Relaxed structures from a DFT study of the reaction AlH3(N(CH3)3)* → AlH2(N(CH3)3)* + H* on Mo(110) precovered with 5.3 Br per nm²

They can include metastable forms and reference structures, such as a clean host or a free molecule. Learned potentials proposed many of the starting structures, and made any amorphous part.

A slab (Br6Mo64), relaxed in rev-vdW-DF2 with the first 32 atoms held:
70
Lattice="10.9074 0 0 -3.6358 10.2836 0 0 0 25" pbc="T T F"
Mo 0 0 6
Mo 2.727 0 6
Mo 5.454 0 6
Mo 8.181 0 6
Mo -0.909 2.571 6
Mo 1.818 2.571 6
Mo 4.545 2.571 6
Mo 7.272 2.571 6
Mo -1.818 5.142 6
Mo 0.909 5.142 6
Mo 3.636 5.142 6
Mo 6.363 5.142 6
Mo -2.727 7.713 6
Mo 0 7.713 6
Mo 2.727 7.713 6
Mo 5.454 7.713 6
Mo 0.909 1.285 8.226
Mo 3.636 1.285 8.226
Mo 6.363 1.285 8.226
Mo 9.089 1.285 8.226
Mo 0 3.856 8.226
Mo 2.727 3.856 8.226
Mo 5.454 3.856 8.226
Mo 8.181 3.856 8.226
Mo -0.909 6.427 8.226
Mo 1.818 6.427 8.226
Mo 4.545 6.427 8.226
Mo 7.272 6.427 8.226
Mo -1.818 8.998 8.226
Mo 0.909 8.998 8.226
Mo 3.636 8.998 8.226
Mo 6.363 8.998 8.226
Mo 2.707 0.014 10.439
Mo 0.926 5.141 10.438
Mo 3.666 5.145 10.44
Mo 6.348 5.152 10.445
Mo 2.733 7.708 10.438
Mo 5.461 7.683 10.441
Mo 4.551 10.268 10.438
Mo -0.001 0.003 10.47
Mo 5.44 0.006 10.467
Mo -0.892 2.558 10.539
Mo 1.815 2.571 10.471
Mo 4.542 2.569 10.466
Mo 7.27 2.562 10.475
Mo -1.81 5.146 10.475
Mo -2.726 7.715 10.466
Mo -0.01 7.724 10.467
Mo 8.096 3.916 12.543
Mo 6.473 1.201 12.615
Mo 3.67 1.267 12.649
Mo 2.695 3.886 12.552
Mo -0.793 6.351 12.615
Mo 1.823 6.433 12.584
Mo 4.487 6.468 12.584
Mo -1.789 8.973 12.65
Mo 0.909 8.998 12.57
Mo 3.632 8.993 12.584
Mo 6.323 9.018 12.552
Mo 1.045 1.189 12.7
Mo 5.434 3.84 12.707
Mo 7.28 6.451 12.707
Mo 9.048 1.313 12.77
Mo -0.04 3.887 12.769
Br 10.421 0.055 14.757
Br 5.217 1.98 14.76
Br 1.603 3.013 14.757
Br 9.069 3.228 14.803
Br 5.621 5.666 14.762
Br -1.946 7.276 14.76
